Relaxed structures from a DFT study of CO2 adsorbed on hydroxylated hexagonal La2O3(0001), with 10.0 OH per nm²

They can include metastable forms and reference structures, such as a clean host or a free molecule. Learned potentials proposed many of the starting structures, and made any amorphous part.

A slab (CH12La36O62), relaxed in r2SCAN+rVV10 with the first 45 atoms held:
111
Lattice="11.7859 0 0 -5.893 10.2069 0 0 0 29" pbc="T T F"
O 1.963 1.134 5
O 5.891 1.134 5
O 9.82 1.134 5
O -0.001 4.536 5
O 3.927 4.536 5
O 7.856 4.536 5
O -1.966 7.938 5
O 1.963 7.938 5
O 5.891 7.938 5
La -0.001 2.267 5.603
La 3.928 2.267 5.603
La 7.856 2.267 5.603
La -1.965 5.67 5.603
La 1.963 5.67 5.603
La 5.892 5.67 5.603
La -3.93 9.072 5.603
La -0.001 9.072 5.603
La 3.928 9.072 5.603
O 3.926 0 7.106
O 7.855 0 7.106
O 11.784 0 7.106
O 1.962 3.402 7.106
O 5.891 3.402 7.106
O 9.82 3.402 7.106
O -0.002 6.805 7.106
O 3.926 6.805 7.106
O 7.855 6.805 7.106
La 1.96 1.131 8.585
La 5.888 1.131 8.585
La 9.817 1.131 8.585
La -0.005 4.533 8.585
La 3.924 4.533 8.585
La 7.853 4.533 8.585
La -1.969 7.936 8.585
La 1.96 7.936 8.585
La 5.888 7.936 8.585
O -0.004 2.265 9.241
O 3.924 2.265 9.241
O 7.853 2.265 9.241
O -1.968 5.668 9.241
O 1.96 5.668 9.241
O 5.889 5.668 9.241
O -3.933 9.07 9.241
O -0.004 9.07 9.241
O 3.924 9.07 9.241
O 1.943 1.148 10.947
O 5.888 1.071 11.004
O 9.852 1.141 10.977
O 5.881 7.966 10.982
O -1.924 7.902 11.098
O 1.933 7.925 11.138
O 7.81 4.541 11.209
O -0.015 4.579 11.156
O 3.953 4.553 11.175
La 0.001 2.212 11.735
La 3.888 2.203 11.666
La 7.892 2.18 11.709
La -2.02 5.665 11.714
La 1.996 5.653 11.721
La -3.967 9.094 11.722
La -0.015 9.102 11.688
La 5.876 5.801 11.76
La 3.973 9.117 11.763
O 0.202 0.147 13.093
O 5.853 2.737 13.223
O 3.693 0.142 13.298
O 2.113 3.064 13.284
O -4.088 7.129 13.288
O 4.073 7.204 13.276
O 8.107 0.173 13.38
O 9.54 3.006 13.389
H 5.855 3.609 13.703
O -0.014 8.652 14.029
O -1.645 5.805 14.079
O 1.651 5.811 14.086
O 5.835 5.12 14.248
La 1.967 1.097 14.647
La 8.117 4.614 14.689
La 5.798 0.753 14.798
La 3.586 4.549 14.758
La 5.896 7.505 14.888
La 2.084 7.972 14.874
La 9.466 1.283 15.039
La -2.037 7.92 14.986
La -0.014 4.649 15.259
O 4.322 9.243 15.542
O -0.053 2.141 15.594
O 4.016 2.294 15.635
O 7.337 2.508 15.706
O -4.191 9.123 15.668
O 7.89 6.441 16.232
O 3.859 6.527 16.189
O -0.008 6.88 16.279
O 1.702 9.975 16.283
O -2.1 3.95 16.417
O 2.004 4.17 16.55
H 4.224 9.275 16.504
O -1.383 9.771 16.472
H 3.841 2.233 16.58
H -4.276 9.36 16.601
H 7.429 2.487 16.665
C 0.047 1.563 16.827
H 1.934 3.374 17.093
H 3.594 6.236 17.068
H 8.085 6.173 17.134
H -1.974 10.114 17.147
O 1.226 1.3 17.208
H 9.809 3.395 17.195
H -0.004 7.071 17.221
H 1.302 9.934 17.156
O 10.75 1.31 17.408

A slab (CH12La36O62), relaxed in r2SCAN+rVV10 with the first 45 atoms held:
111
Lattice="11.7859 0 0 -5.893 10.2069 0 0 0 29" pbc="T T F"
O 1.963 1.134 5
O 5.891 1.134 5
O 9.82 1.134 5
O -0.001 4.536 5
O 3.927 4.536 5
O 7.856 4.536 5
O -1.966 7.938 5
O 1.963 7.938 5
O 5.891 7.938 5
La -0.001 2.267 5.603
La 3.928 2.267 5.603
La 7.856 2.267 5.603
La -1.965 5.67 5.603
La 1.963 5.67 5.603
La 5.892 5.67 5.603
La -3.93 9.072 5.603
La -0.001 9.072 5.603
La 3.928 9.072 5.603
O 3.926 0 7.106
O 7.855 0 7.106
O 11.784 0 7.106
O 1.962 3.402 7.106
O 5.891 3.402 7.106
O 9.82 3.402 7.106
O -0.002 6.805 7.106
O 3.926 6.805 7.106
O 7.855 6.805 7.106
La 1.96 1.131 8.585
La 5.888 1.131 8.585
La 9.817 1.131 8.585
La -0.005 4.533 8.585
La 3.924 4.533 8.585
La 7.853 4.533 8.585
La -1.969 7.936 8.585
La 1.96 7.936 8.585
La 5.888 7.936 8.585
O -0.004 2.265 9.241
O 3.924 2.265 9.241
O 7.853 2.265 9.241
O -1.968 5.668 9.241
O 1.96 5.668 9.241
O 5.889 5.668 9.241
O -3.933 9.07 9.241
O -0.004 9.07 9.241
O 3.924 9.07 9.241
O 1.932 1.138 10.958
O 5.891 1.068 10.998
O 9.849 1.146 10.957
O 5.889 7.969 10.986
O -0.012 4.584 11.131
O -1.928 7.891 11.104
O 3.954 4.566 11.171
O 7.82 4.552 11.214
O 1.926 7.914 11.154
La -0.015 2.234 11.721
La 3.888 2.209 11.663
La 7.887 2.186 11.696
La -2.002 5.651 11.74
La -3.957 9.088 11.709
La -0.022 9.103 11.683
La 3.97 9.123 11.748
La 1.987 5.638 11.75
La 5.879 5.801 11.76
O 0.116 0.186 13.129
O 5.839 2.741 13.209
O 2.168 3.087 13.243
O 3.692 0.099 13.285
O 9.568 3.002 13.313
O -4.046 7.143 13.292
O 4.067 7.22 13.278
O 8.18 0.178 13.376
H 5.872 3.608 13.694
O 0.026 8.682 14.019
O -1.591 5.787 14.143
O 1.628 5.807 14.149
O 5.861 5.138 14.236
La 1.939 1.1 14.591
La 3.612 4.564 14.745
La 8.149 4.627 14.692
La 5.812 0.766 14.824
La 2.123 7.997 14.828
La 9.568 1.317 14.94
La 5.913 7.534 14.895
La -2.037 7.952 14.931
O 3.988 2.286 15.611
O 7.363 2.479 15.605
La 0.007 4.792 15.559
O 4.435 9.338 15.645
O 0.031 2.195 15.699
O -4.146 9.134 15.651
O 7.896 6.44 16.218
O 3.916 6.621 16.159
O 1.785 9.976 16.282
O 9.605 3.769 16.372
O -0.047 7.014 16.379
H 3.668 2.241 16.521
H 7.58 2.54 16.542
H 4.101 9.164 16.533
H -4.271 9.469 16.55
O -1.315 9.733 16.492
O 2.204 4.412 16.637
C 0.544 2.15 16.966
H 3.557 6.223 16.961
O 1.532 1.368 17.127
H -0.108 7.6 17.14
H -1.95 10.134 17.092
H -1.718 3.466 17.17
H 8.024 6.302 17.16
H 1.372 9.965 17.151
H 2.093 3.924 17.46
O 0.05 2.931 17.808

A slab (CH12La36O62), relaxed in r2SCAN+rVV10 with the first 45 atoms held:
111
Lattice="11.7859 0 0 -5.893 10.2069 0 0 0 29" pbc="T T F"
O 1.963 1.134 5
O 5.891 1.134 5
O 9.82 1.134 5
O -0.001 4.536 5
O 3.927 4.536 5
O 7.856 4.536 5
O -1.966 7.938 5
O 1.963 7.938 5
O 5.891 7.938 5
La -0.001 2.267 5.603
La 3.928 2.267 5.603
La 7.856 2.267 5.603
La -1.965 5.67 5.603
La 1.963 5.67 5.603
La 5.892 5.67 5.603
La -3.93 9.072 5.603
La -0.001 9.072 5.603
La 3.928 9.072 5.603
O 3.926 0 7.106
O 7.855 0 7.106
O 11.784 0 7.106
O 1.962 3.402 7.106
O 5.891 3.402 7.106
O 9.82 3.402 7.106
O -0.002 6.805 7.106
O 3.926 6.805 7.106
O 7.855 6.805 7.106
La 1.96 1.131 8.585
La 5.888 1.131 8.585
La 9.817 1.131 8.585
La -0.005 4.533 8.585
La 3.924 4.533 8.585
La 7.853 4.533 8.585
La -1.969 7.936 8.585
La 1.96 7.936 8.585
La 5.888 7.936 8.585
O -0.004 2.265 9.241
O 3.924 2.265 9.241
O 7.853 2.265 9.241
O -1.968 5.668 9.241
O 1.96 5.668 9.241
O 5.889 5.668 9.241
O -3.933 9.07 9.241
O -0.004 9.07 9.241
O 3.924 9.07 9.241
O 5.887 1.046 11.025
O 1.894 1.169 11.042
O 9.887 1.169 11.04
O 5.895 7.925 10.96
O 3.991 4.571 11.084
O 7.801 4.576 11.084
O -1.94 7.902 11.136
O 1.91 7.889 11.119
O -0.011 4.56 11.256
La 3.908 2.226 11.687
La 7.871 2.224 11.667
La 2.046 5.634 11.749
La 5.889 5.772 11.722
La -0.003 9.068 11.66
La 3.968 9.089 11.739
La 0.003 2.243 11.812
La -2.055 5.638 11.755
La -3.999 9.106 11.755
O 5.922 2.821 13.175
O 5.8 9.859 13.188
O 9.268 3.226 13.315
O 2.525 3.266 13.307
O 4.022 7.167 13.288
O -4.017 7.263 13.332
O 8.109 0.184 13.406
O 3.637 0.253 13.464
H 5.901 3.682 13.667
O -0.054 8.691 14.021
O 1.643 5.884 14.119
O 5.921 5.215 14.233
O -1.727 5.829 14.151
O 0.039 2.352 14.351
La 5.911 0.823 14.694
La 9.782 1.354 14.749
La 5.859 7.81 14.72
La 3.698 4.718 14.798
La 2.101 1.439 14.881
La 8.082 4.613 14.871
La -2.101 7.978 14.895
La 2.021 8.037 14.912
La 0.002 4.634 15.168
O 4.379 2.49 15.638
O 7.579 2.348 15.709
O -4.199 9.354 15.722
O 4.258 9.421 15.825
O 3.843 6.66 16.248
O 1.927 3.674 16.346
O 7.915 6.595 16.289
O -0.037 6.93 16.292
O -1.821 3.56 16.383
O 1.42 9.872 16.459
H 7.609 1.897 16.563
H 4.138 2.297 16.554
O -1.46 9.888 16.649
H -4.272 9.128 16.655
H 3.858 9.3 16.692
H 0.735 9.587 17.075
H 2.155 3.373 17.229
H -3.778 6.665 17.243
H 3.843 6.685 17.208
H -0.09 7.119 17.233
H 9.631 3.412 17.27
C 3.595 0.039 17.52
O 2.953 1.104 17.581
O -2.525 9.304 18.492
H -3.152 9.71 19.105
